Relaxed point defects in Ti5Si (R32)

Each is one defect in a periodic cell, named by the atoms that it adds and removes. Nearby atoms may have rearranged, and its site needn't be the most stable one. Unless it was free, the lattice is the bulk crystal's, which may come from another functional.

Cu in place of one Ti atom (CuSi8Ti39), relaxed in r2SCAN:
48
Lattice="5.0331 8.7175 0 0 -17.4351 0 0 -29.0585 -8.8439" pbc="T T T"
Ti 0.966 -36.051 -8.842
Ti 0.536 -33.389 -8.827
Ti 3.538 -31.668 -8.796
Ti 1.04 -30.664 -8.832
Ti 3.527 -22.946 -8.835
Ti 2.537 -33.409 -6.851
Ti 2.547 -24.728 -6.868
Ti 4.994 -29.13 -6.836
Ti 4.937 -20.337 -6.801
Si 0.008 -26.189 -6.66
Si 2.524 -30.49 -6.613
Si 5.016 -26.175 -6.646
Si 2.486 -21.793 -6.619
Ti 2.508 -27.649 -6.459
Ti 0.018 -31.938 -6.438
Ti 0.034 -23.267 -6.426
Ti 2.471 -18.899 -6.43
Ti 0.993 -24.977 -4.456
Ti 0.512 -27.604 -4.421
Ti 3.495 -25.89 -4.443
Ti 3.042 -23.247 -4.422
Ti 0.993 -21.516 -4.388
Ti 3.495 -20.604 -4.401
Ti 0.512 -18.89 -4.423
Ti 3.509 -17.172 -4.419
Ti 0.993 -16.262 -4.445
Ti 3.056 -14.529 -4.422
Ti 0.993 -12.797 -4.399
Ti 3.509 -11.886 -4.425
Ti 0.034 -23.226 -2.418
Ti 2.508 -18.845 -2.385
Ti 0.018 -14.556 -2.406
Ti 2.471 -10.159 -2.414
Si 0.008 -20.304 -2.184
Si 2.524 -16.004 -2.231
Si 2.486 -7.265 -2.225
Si 5.016 -2.883 -2.197
Ti 2.537 -13.085 -1.993
Ti 4.937 -8.721 -2.043
Ti 2.547 -4.33 -1.976
Ti 4.994 0.071 -2.008
Ti 0.536 -13.105 -0.017
Ti 0.966 -10.443 -0.002
Ti 3.007 -8.718 0
Ti 3.527 -6.113 -0.009
Cu 3.243 0 0
Ti 1.04 1.606 -0.012
Ti 3.538 2.609 -0.048

Cu in place of one Si atom (CuSi7Ti40), relaxed in r2SCAN:
48
Lattice="5.0331 8.7175 0 0 -17.4351 0 0 -29.0585 -8.8439" pbc="T T T"
Ti 3.045 -37.777 -8.839
Ti 0.995 -30.78 -8.839
Ti 0.994 -27.336 -8.839
Ti 2.521 -33.419 -6.84
Ti 0 -29.058 -6.822
Ti 5.03 -29.061 -6.84
Ti 2.516 -24.695 -6.84
Si 0 -34.87 -6.633
Si 2.516 -30.512 -6.633
Si 0.001 -26.153 -6.633
Si 2.516 -21.793 -6.633
Ti 2.516 -27.61 -6.426
Ti 0 -23.247 -6.444
Ti 5.03 -23.244 -6.426
Ti 2.521 -18.886 -6.426
Ti 0.534 -27.602 -4.418
Ti 0.994 -24.969 -4.427
Ti 3.05 -23.241 -4.421
Ti 0.995 -21.525 -4.427
Ti 3.505 -20.606 -4.418
Ti 0.521 -18.891 -4.42
Ti 3.513 -17.174 -4.421
Ti 1 -16.256 -4.42
Ti 3.045 -14.529 -4.427
Ti 0.994 -12.814 -4.418
Ti 3.503 -11.891 -4.421
Ti 3.512 -8.441 -4.42
Ti 0 -23.247 -2.412
Ti 2.504 -18.862 -2.41
Ti 2.545 -10.172 -2.41
Ti 5.017 -5.835 -2.41
Si 0.005 -20.341 -2.211
Si 2.514 -15.978 -2.211
Cu 0 -11.623 -2.211
Si 2.514 -7.269 -2.211
Ti 0 -17.435 -2.01
Ti 2.545 -13.074 -2.012
Ti 2.504 -4.384 -2.012
Ti 5.017 0.023 -2.012
Ti 0.534 -13.08 -0.004
Ti 3.503 -11.356 -0.001
Ti 0.994 -10.432 -0.004
Ti 1 -6.991 -0.002
Ti 3.513 -6.073 -0.001
Ti 0.521 -4.356 -0.002
Ti 3.505 -2.64 -0.004
Ti 3.05 -0.006 -0.001
Ti 3.512 2.63 -0.002
